Relaxed structures from a DFT study of SiCl adsorbed on Mo/Si-terminated tetragonal MoSi2(110)

They can include metastable forms and reference structures, such as a clean host or a free molecule. Learned potentials proposed many of the starting structures, and made any amorphous part.

A slab (ClMo28Si57), relaxed in rev-vdW-DF2 with the first 42 atoms held:
86
Lattice="12.0174 0 0 -6.0044 10.4182 0 0 0 22.5" pbc="T T F"
Si 10.746 0.245 6
Mo 8.155 0.744 6
Si 5.564 1.243 6
Si 3.021 1.733 6
Mo 0.43 2.232 6
Si 9.857 2.732 6
Si 7.314 3.222 6
Mo 4.723 3.721 6
Si 2.132 4.22 6
Si -0.411 4.71 6
Mo -3.002 5.209 6
Si 6.424 5.708 6
Si 3.881 6.198 6
Mo 1.29 6.697 6
Si -1.301 7.197 6
Si -3.844 7.686 6
Mo 5.583 8.186 6
Si 2.992 8.685 6
Si 0.449 9.175 6
Mo -2.142 9.674 6
Si -4.733 10.173 6
Mo 0 0 8.274
Si 9.426 0.499 8.274
Si 6.884 0.989 8.274
Mo 4.293 1.488 8.274
Si 1.702 1.988 8.274
Si -0.841 2.477 8.274
Mo 8.585 2.977 8.274
Si 5.994 3.476 8.274
Si 3.451 3.966 8.274
Mo 0.86 4.465 8.274
Si -1.731 4.964 8.274
Si 7.744 5.454 8.274
Mo 5.153 5.953 8.274
Si 2.562 6.452 8.274
Si 0.019 6.942 8.274
Mo -2.572 7.441 8.274
Si 6.854 7.941 8.274
Si 4.312 8.431 8.274
Mo 1.721 8.93 8.274
Si -0.871 9.429 8.274
Si -3.413 9.919 8.274
Mo 8.156 0.752 10.5
Mo 0.429 2.226 10.5
Mo 4.728 3.714 10.51
Mo 9.015 5.202 10.511
Si 3.904 6.192 10.533
Si -1.323 7.203 10.532
Mo 5.583 8.193 10.511
Mo -2.147 9.682 10.51
Si 10.74 0.247 10.563
Si 5.568 1.239 10.563
Si 3.017 1.739 10.563
Si 9.863 2.73 10.563
Si 7.314 3.216 10.567
Si 2.13 4.214 10.602
Si -0.41 4.705 10.603
Si 6.443 5.703 10.55
Mo 1.291 6.698 10.591
Si -3.862 7.692 10.55
Si 2.991 8.69 10.602
Si 0.451 9.181 10.602
Si -4.733 10.179 10.567
Mo -0.002 0.03 12.712
Mo 4.293 1.489 12.712
Mo 8.588 2.948 12.712
Mo 5.204 5.94 12.689
Mo -2.623 7.456 12.689
Si 9.394 0.475 12.798
Si 6.908 0.962 12.801
Si 1.678 2.016 12.801
Si -0.809 2.503 12.798
Si 5.982 3.47 12.816
Si 3.515 3.953 12.846
Mo 0.863 4.471 12.79
Si 7.785 5.442 12.83
Si 2.768 6.412 12.811
Si -0.187 6.988 12.809
Si 6.814 7.955 12.83
Mo 1.718 8.924 12.789
Si -0.934 9.444 12.846
Si -3.401 9.926 12.816
Si -1.792 4.965 12.858
Si 4.373 8.432 12.858
Si 1.288 6.691 14.494
Cl 1.286 6.707 16.571

A slab (ClMo28Si57), relaxed in rev-vdW-DF2 with the first 42 atoms held:
86
Lattice="12.0174 0 0 -6.0044 10.4182 0 0 0 22.5" pbc="T T F"
Si 10.746 0.245 6
Mo 8.155 0.744 6
Si 5.564 1.243 6
Si 3.021 1.733 6
Mo 0.43 2.232 6
Si 9.857 2.732 6
Si 7.314 3.222 6
Mo 4.723 3.721 6
Si 2.132 4.22 6
Si -0.411 4.71 6
Mo -3.002 5.209 6
Si 6.424 5.708 6
Si 3.881 6.198 6
Mo 1.29 6.697 6
Si -1.301 7.197 6
Si -3.844 7.686 6
Mo 5.583 8.186 6
Si 2.992 8.685 6
Si 0.449 9.175 6
Mo -2.142 9.674 6
Si -4.733 10.173 6
Mo 0 0 8.274
Si 9.426 0.499 8.274
Si 6.884 0.989 8.274
Mo 4.293 1.488 8.274
Si 1.702 1.988 8.274
Si -0.841 2.477 8.274
Mo 8.585 2.977 8.274
Si 5.994 3.476 8.274
Si 3.451 3.966 8.274
Mo 0.86 4.465 8.274
Si -1.731 4.964 8.274
Si 7.744 5.454 8.274
Mo 5.153 5.953 8.274
Si 2.562 6.452 8.274
Si 0.019 6.942 8.274
Mo -2.572 7.441 8.274
Si 6.854 7.941 8.274
Si 4.312 8.431 8.274
Mo 1.721 8.93 8.274
Si -0.871 9.429 8.274
Si -3.413 9.919 8.274
Mo 0.43 2.232 10.507
Mo 4.721 3.725 10.541
Mo 9.013 5.201 10.525
Mo 1.288 6.683 10.498
Mo 5.588 8.2 10.496
Si 2.996 8.675 10.548
Mo -2.141 9.672 10.517
Si 10.743 0.252 10.568
Mo 8.156 0.754 10.554
Si 5.57 1.248 10.605
Si 3.022 1.733 10.573
Si 9.848 2.733 10.583
Si 7.298 3.22 10.628
Si 2.137 4.215 10.571
Si -0.414 4.707 10.56
Si 6.428 5.718 10.56
Si 3.88 6.206 10.552
Si -1.3 7.192 10.557
Si -3.842 7.692 10.556
Si 0.446 9.163 10.564
Si -4.727 10.176 10.563
Mo 0.004 0.012 12.715
Mo 4.29 1.468 12.748
Mo 0.853 4.456 12.715
Mo 5.143 6.013 12.701
Mo -2.574 7.44 12.705
Mo 1.743 8.865 12.698
Si 9.427 0.445 12.835
Si 1.688 1.985 12.805
Si -0.816 2.496 12.796
Mo 8.602 3.018 12.834
Si -1.741 4.979 12.807
Si 7.75 5.508 12.82
Si 2.544 6.419 12.788
Si 0.041 6.929 12.794
Si 6.837 7.96 12.794
Si 4.331 8.451 12.785
Si -0.896 9.4 12.831
Si -3.388 9.924 12.815
Si 6.9 0.791 12.906
Si 5.923 3.633 12.926
Si 3.455 3.985 12.858
Si 6.564 2.246 14.658
Cl 8.824 2.998 15.354

A slab (ClMo28Si57), relaxed in rev-vdW-DF2 with the first 42 atoms held:
86
Lattice="12.0174 0 0 -6.0044 10.4182 0 0 0 22.5" pbc="T T F"
Si 10.746 0.245 6
Mo 8.155 0.744 6
Si 5.564 1.243 6
Si 3.021 1.733 6
Mo 0.43 2.232 6
Si 9.857 2.732 6
Si 7.314 3.222 6
Mo 4.723 3.721 6
Si 2.132 4.22 6
Si -0.411 4.71 6
Mo -3.002 5.209 6
Si 6.424 5.708 6
Si 3.881 6.198 6
Mo 1.29 6.697 6
Si -1.301 7.197 6
Si -3.844 7.686 6
Mo 5.583 8.186 6
Si 2.992 8.685 6
Si 0.449 9.175 6
Mo -2.142 9.674 6
Si -4.733 10.173 6
Mo 0 0 8.274
Si 9.426 0.499 8.274
Si 6.884 0.989 8.274
Mo 4.293 1.488 8.274
Si 1.702 1.988 8.274
Si -0.841 2.477 8.274
Mo 8.585 2.977 8.274
Si 5.994 3.476 8.274
Si 3.451 3.966 8.274
Mo 0.86 4.465 8.274
Si -1.731 4.964 8.274
Si 7.744 5.454 8.274
Mo 5.153 5.953 8.274
Si 2.562 6.452 8.274
Si 0.019 6.942 8.274
Mo -2.572 7.441 8.274
Si 6.854 7.941 8.274
Si 4.312 8.431 8.274
Mo 1.721 8.93 8.274
Si -0.871 9.429 8.274
Si -3.413 9.919 8.274
Mo 8.153 0.746 10.511
Mo 0.431 2.242 10.5
Mo 4.724 3.724 10.514
Mo -2.999 5.205 10.512
Mo 1.289 6.696 10.511
Mo -2.144 9.672 10.511
Si 10.746 0.251 10.58
Si 5.563 1.242 10.56
Si 3.015 1.732 10.558
Si 9.86 2.729 10.564
Si 7.31 3.223 10.566
Si 2.137 4.221 10.562
Si -0.411 4.708 10.563
Si 6.427 5.705 10.592
Si 3.878 6.198 10.595
Si -1.29 7.192 10.559
Si -3.836 7.681 10.562
Mo 5.58 8.171 10.591
Si 2.985 8.685 10.561
Si 0.438 9.178 10.558
Si -4.731 10.177 10.582
Mo 0.008 0.044 12.736
Mo 4.291 1.5 12.706
Mo 8.582 2.974 12.718
Mo 0.863 4.455 12.713
Mo -2.542 7.425 12.707
Mo 1.69 8.937 12.704
Si 9.393 0.512 12.825
Si 6.896 0.989 12.808
Si 1.681 2 12.797
Si -0.818 2.482 12.797
Si 5.965 3.456 12.803
Si 3.474 3.941 12.802
Si -1.744 4.957 12.809
Si 7.799 5.446 12.82
Mo 5.15 5.935 12.817
Si 2.505 6.463 12.828
Si 0.05 6.94 12.826
Si -0.9 9.43 12.819
Si -3.374 9.921 12.833
Si 6.973 7.953 12.89
Si 4.206 8.488 12.894
Si 5.573 8.111 14.744
Cl 5.132 5.864 15.339

A slab (ClMo28Si57), relaxed in rev-vdW-DF2 with the first 42 atoms held:
86
Lattice="12.0174 0 0 -6.0044 10.4182 0 0 0 22.5" pbc="T T F"
Si 10.746 0.245 6
Mo 8.155 0.744 6
Si 5.564 1.243 6
Si 3.021 1.733 6
Mo 0.43 2.232 6
Si 9.857 2.732 6
Si 7.314 3.222 6
Mo 4.723 3.721 6
Si 2.132 4.22 6
Si -0.411 4.71 6
Mo -3.002 5.209 6
Si 6.424 5.708 6
Si 3.881 6.198 6
Mo 1.29 6.697 6
Si -1.301 7.197 6
Si -3.844 7.686 6
Mo 5.583 8.186 6
Si 2.992 8.685 6
Si 0.449 9.175 6
Mo -2.142 9.674 6
Si -4.733 10.173 6
Mo 0 0 8.274
Si 9.426 0.499 8.274
Si 6.884 0.989 8.274
Mo 4.293 1.488 8.274
Si 1.702 1.988 8.274
Si -0.841 2.477 8.274
Mo 8.585 2.977 8.274
Si 5.994 3.476 8.274
Si 3.451 3.966 8.274
Mo 0.86 4.465 8.274
Si -1.731 4.964 8.274
Si 7.744 5.454 8.274
Mo 5.153 5.953 8.274
Si 2.562 6.452 8.274
Si 0.019 6.942 8.274
Mo -2.572 7.441 8.274
Si 6.854 7.941 8.274
Si 4.312 8.431 8.274
Mo 1.721 8.93 8.274
Si -0.871 9.429 8.274
Si -3.413 9.919 8.274
Mo 8.163 0.738 10.534
Mo 0.43 2.232 10.507
Mo 4.714 3.727 10.534
Mo 9.011 5.211 10.523
Si 3.872 6.211 10.547
Mo 1.284 6.679 10.497
Mo 5.59 8.204 10.497
Si 3.001 8.672 10.547
Mo -2.138 9.672 10.523
Si 10.744 0.254 10.572
Si 5.57 1.249 10.608
Si 3.029 1.736 10.579
Si 9.849 2.729 10.579
Si 7.308 3.216 10.608
Si 2.133 4.211 10.572
Si -0.421 4.703 10.56
Si 6.426 5.727 10.56
Si -1.301 7.185 10.564
Si -3.843 7.698 10.564
Si 0.448 9.156 10.56
Si -4.723 10.18 10.56
Mo 0.023 0.035 12.711
Mo 0.837 4.43 12.711
Mo 5.12 6.036 12.693
Mo -2.572 7.442 12.711
Mo 1.754 8.847 12.693
Si 6.926 0.742 12.847
Mo 4.358 1.472 12.792
Si 1.714 1.984 12.802
Si -0.854 2.481 12.802
Mo 8.519 2.993 12.793
Si 5.952 3.723 12.846
Si -1.78 4.937 12.833
Si 7.76 5.501 12.841
Si 2.531 6.384 12.794
Si 0.044 6.91 12.803
Si 6.83 7.973 12.803
Si 4.342 8.499 12.794
Si -0.886 9.382 12.841
Si -3.364 9.947 12.833
Si 9.428 0.469 12.873
Si 3.449 3.996 12.873
Si 6.437 2.233 14.477
Cl 6.432 2.241 16.568
